Relaxed structures: Fm-3m ThGe(100) on Fm-3m Cu(111)

4 cells of ThGe(100) on 14 of Cu(111), with [011] along [1-21]; the film is strained by +2.8% and +1.8% in the plane and −0.3% along its normal. The learned potential PET-MAD placed the film on the substrate, for up to three pairs of terminations. DFT then relaxed up to 6 Å on each side of the interface, with the rest of the substrate held and the rest of the film rigid, and the same atoms of each slab alone.

The interface (84 Cu, 16 Ge and 16 Th atoms), relaxed in r2SCAN+rVV10:
116
Lattice="0 4.3716 0 -17.6675 0 0 0 0 35.84" pbc="T T F"
Cu -16.405 0.724 7.117
Cu -13.881 0.724 7.117
Cu -11.357 0.724 7.117
Cu -8.833 0.724 7.117
Cu -6.309 0.724 7.117
Cu -3.785 0.724 7.117
Cu -1.261 0.724 7.117
Cu -15.143 2.909 7.117
Cu -12.619 2.909 7.117
Cu -10.095 2.909 7.117
Cu -7.571 2.909 7.117
Cu -5.047 2.909 7.117
Cu -2.523 2.909 7.117
Cu 0.001 2.909 7.117
Cu -15.144 1.452 9.144
Cu -12.62 1.452 9.144
Cu -10.096 1.452 9.144
Cu -7.572 1.452 9.144
Cu -5.048 1.452 9.144
Cu -2.524 1.452 9.144
Cu 0 1.452 9.144
Cu -16.406 3.638 9.144
Cu -13.882 3.638 9.144
Cu -11.358 3.638 9.144
Cu -8.834 3.638 9.144
Cu -6.31 3.638 9.144
Cu -3.786 3.638 9.144
Cu -1.262 3.638 9.144
Cu -17.663 0.002 11.177
Cu -15.139 0.002 11.177
Cu -12.615 0.002 11.177
Cu -10.091 0.002 11.177
Cu -7.567 0.002 11.177
Cu -5.043 0.002 11.177
Cu -2.519 0.002 11.177
Cu -16.401 2.188 11.177
Cu -13.877 2.188 11.177
Cu -11.353 2.188 11.177
Cu -8.829 2.188 11.177
Cu -6.305 2.188 11.177
Cu -3.781 2.188 11.177
Cu -1.257 2.188 11.177
Cu -16.398 0.737 13.239
Cu -13.88 0.74 13.233
Cu -11.353 0.746 13.225
Cu -8.831 0.745 13.225
Cu -6.304 0.738 13.234
Cu -3.785 0.736 13.241
Cu -1.258 0.731 13.239
Cu -15.136 2.918 13.226
Cu -12.62 2.914 13.217
Cu -10.092 2.931 13.214
Cu -7.562 2.914 13.218
Cu -5.048 2.917 13.227
Cu -2.512 2.909 13.231
Cu -0.004 2.909 13.23
Cu -16.416 3.626 15.24
Cu -3.772 3.622 15.241
Cu -11.384 3.662 15.233
Cu -8.803 3.66 15.232
Cu -17.648 1.447 15.313
Cu -2.535 1.446 15.314
Cu -15.129 1.491 15.307
Cu -12.606 1.468 15.306
Cu -10.094 1.527 15.269
Cu -7.582 1.466 15.306
Cu -5.056 1.485 15.311
Cu -13.853 3.663 15.259
Cu -6.331 3.661 15.262
Cu -1.258 3.653 15.287
Cu -10.094 0.033 17.131
Cu -15.153 4.338 17.212
Cu -5.033 4.328 17.227
Cu -1.256 2.189 17.303
Cu -12.597 0.071 17.441
Cu -7.595 0.063 17.438
Cu -16.385 2.143 17.429
Cu -3.801 2.131 17.431
Cu -13.841 2.258 17.365
Cu -11.343 2.261 17.384
Cu -8.85 2.254 17.387
Cu -6.351 2.251 17.36
Cu -17.631 4.319 17.381
Cu -2.556 4.31 17.37
Ge -12.38 2.993 19.573
Ge -7.86 3 19.58
Ge -16.795 3.085 19.644
Ge -3.458 3.091 19.644
Th -14.584 0.82 19.839
Th -10.12 0.763 19.795
Th -5.663 0.828 19.845
Th -1.292 0.883 19.875
Ge -10.124 0.818 22.737
Th -16.753 3.028 22.711
Th -12.343 3.004 22.686
Th -7.904 3.006 22.688
Th -3.496 3.029 22.712
Ge -14.541 0.831 22.764
Ge -5.707 0.833 22.767
Ge -1.29 0.844 22.786
Th -14.54 0.832 25.728
Th -10.123 0.832 25.728
Th -5.706 0.832 25.728
Th -1.289 0.832 25.728
Ge -16.753 3.018 25.736
Ge -12.337 3.018 25.736
Ge -7.92 3.018 25.736
Ge -3.503 3.018 25.736
Th -16.748 3.014 28.654
Th -12.331 3.014 28.654
Th -7.914 3.014 28.654
Th -3.497 3.014 28.654
Ge -14.537 0.827 28.809
Ge -10.12 0.827 28.809
Ge -5.703 0.827 28.809
Ge -1.286 0.827 28.809

The strained slab of Fm-3m ThGe(100) alone (16 Ge and 16 Th atoms), relaxed in r2SCAN+rVV10:
32
Lattice="0 4.3716 0 -17.6675 0 0 0 0 22.4" pbc="T T F"
Ge -16.753 3.002 6.64
Ge -12.336 3.002 6.64
Ge -7.919 3.002 6.64
Ge -3.502 3.002 6.64
Th -14.546 0.817 6.78
Th -10.129 0.817 6.78
Th -5.712 0.817 6.78
Th -1.295 0.817 6.78
Ge -14.548 0.819 9.706
Ge -10.131 0.819 9.706
Ge -5.714 0.819 9.706
Ge -1.297 0.819 9.706
Th -16.756 3.004 9.68
Th -12.34 3.004 9.68
Th -7.923 3.004 9.68
Th -3.506 3.004 9.68
Th -14.546 0.817 12.696
Th -10.129 0.817 12.696
Th -5.713 0.817 12.696
Th -1.296 0.817 12.696
Ge -16.76 3.004 12.704
Ge -12.343 3.004 12.704
Ge -7.926 3.004 12.704
Ge -3.509 3.004 12.704
Th -16.754 3 15.622
Th -12.337 3 15.622
Th -7.92 3 15.622
Th -3.503 3 15.622
Ge -14.543 0.813 15.777
Ge -10.126 0.813 15.777
Ge -5.71 0.813 15.777
Ge -1.293 0.813 15.777
